Relaxed crystal structures

Mg4Pt3H6 (Im-3m), relaxed in r2SCAN:
{"group": "Im-3m", "cell": {"a": 6.51}, "sites": [["Mg", "8c", 0.25, 0.25, 0.25], ["Pt", "6b", 0, 0.5, 0.5], ["H", "12e", 0.2483, 0, 0]]}

MgPtH6 (R-3), relaxed in r2SCAN:
{"group": "R-3", "cell": {"a": 4.497, "c": 11.841}, "sites": [["Pt", "3a", 0, 0, 0], ["Mg", "3b", 0, 0, 0.5], ["H", "18f", 0.3161, 0.2781, 0.0769]]}

MgRh3H4 (P4/mmm), relaxed in r2SCAN:
{"group": "P4/mmm", "cell": {"a": 3.085, "c": 7.387}, "sites": [["Mg", "1c", 0.5, 0.5, 0], ["Rh", "2g", 0, 0, 0.2182], ["Rh", "1d", 0.5, 0.5, 0.5], ["H", "4i", 0, 0.5, 0.3462]]}

MgRh2H5 (P4/mmm), relaxed in r2SCAN:
{"group": "P4/mmm", "cell": {"a": 3.367, "c": 6.24}, "sites": [["Mg", "1c", 0.5, 0.5, 0], ["Rh", "2g", 0, 0, 0.2324], ["H", "4i", 0, 0.5, 0.2724], ["H", "1b", 0, 0, 0.5]]}

MgRh2H6 (I4/mmm), relaxed in r2SCAN:
{"group": "I4/mmm", "cell": {"a": 3.164, "c": 15.991}, "sites": [["Mg", "2b", 0, 0, 0.5], ["Rh", "4e", 0, 0, 0.102], ["H", "8g", 0, 0.5, 0.1409], ["H", "4e", 0, 0, 0.1995]]}

MgRhPdH5 (P4mm), relaxed in r2SCAN:
{"group": "P4mm", "cell": {"a": 3.445, "c": 6.257}, "sites": [["Mg", "1b", 0.5, 0.5, 0], ["Rh", "1a", 0, 0, 0.2158], ["Pd", "1a", 0, 0, 0.7551], ["H", "2c", 0.5, 0, 0.2443], ["H", "2c", 0.5, 0, 0.76], ["H", "1a", 0, 0, 0.4758]]}

MgRuRhH5 (P4mm), relaxed in r2SCAN:
{"group": "P4mm", "cell": {"a": 3.285, "c": 6.398}, "sites": [["Mg", "1b", 0.5, 0.5, 0], ["Rh", "1a", 0, 0, 0.2496], ["Ru", "1a", 0, 0, 0.777], ["H", "2c", 0.5, 0, 0.306], ["H", "2c", 0.5, 0, 0.7025], ["H", "1a", 0, 0, 0.5145]]}

Mg2Rh5H13 (P4/mmm), relaxed in r2SCAN:
{"group": "P4/mmm", "cell": {"a": 3.344, "c": 15.807}, "sites": [["Mg", "2h", 0.5, 0.5, 0.3017], ["Rh", "1a", 0, 0, 0], ["Rh", "2g", 0, 0, 0.2099], ["Rh", "2g", 0, 0, 0.3942], ["H", "2f", 0, 0.5, 0], ["H", "2g", 0, 0, 0.1056], ["H", "4i", 0, 0.5, 0.1912], ["H", "4i", 0, 0.5, 0.4117], ["H", "1b", 0, 0, 0.5]]}

Mg2Rh5H11 (I-4m2), relaxed in r2SCAN:
{"group": "I-4m2", "cell": {"a": 3.357, "c": 27.951}, "sites": [["Mg", "4f", 0, 0.5, 0.861], ["Rh", "2a", 0, 0, 0], ["Rh", "4f", 0, 0.5, 0.085], ["Rh", "4f", 0, 0.5, 0.1902], ["H", "4f", 0, 0.5, 0.0177], ["H", "4e", 0, 0, 0.0668], ["H", "4e", 0, 0, 0.41], ["H", "4e", 0, 0, 0.2001], ["H", "4e", 0, 0, 0.3012], ["H", "2c", 0, 0.5, 0.25]]}

MgRhIrH6 (I4mm), relaxed in PBEsol:
{"group": "I4mm", "cell": {"a": 3.136, "c": 15.798}, "sites": [["Mg", "2a", 0, 0, 0.5], ["Rh", "2a", 0, 0, 0.0998], ["Ir", "2a", 0, 0, 0.895], ["H", "4b", 0, 0.5, 0.1427], ["H", "4b", 0, 0.5, 0.849], ["H", "2a", 0, 0, 0.1995], ["H", "2a", 0, 0, 0.7936]]}

Mg2Rh4H11 (I4/mmm), relaxed in r2SCAN:
{"group": "I4/mmm", "cell": {"a": 3.276, "c": 28.255}, "sites": [["Mg", "4e", 0, 0, 0.3865], ["Rh", "4e", 0, 0, 0.0596], ["Rh", "4e", 0, 0, 0.1681], ["H", "2a", 0, 0, 0], ["H", "8g", 0, 0.5, 0.0467], ["H", "8g", 0, 0.5, 0.1862], ["H", "4e", 0, 0, 0.2229]]}

MgRh2H5 (I4mm), relaxed in r2SCAN:
{"group": "I4mm", "cell": {"a": 3.385, "c": 11.572}, "sites": [["Mg", "2a", 0, 0, 0.5], ["Rh", "2a", 0, 0, 0.1226], ["Rh", "2a", 0, 0, 0.8651], ["H", "4b", 0, 0.5, 0.1396], ["H", "4b", 0, 0.5, 0.8949], ["H", "2a", 0, 0, 0.2583]]}
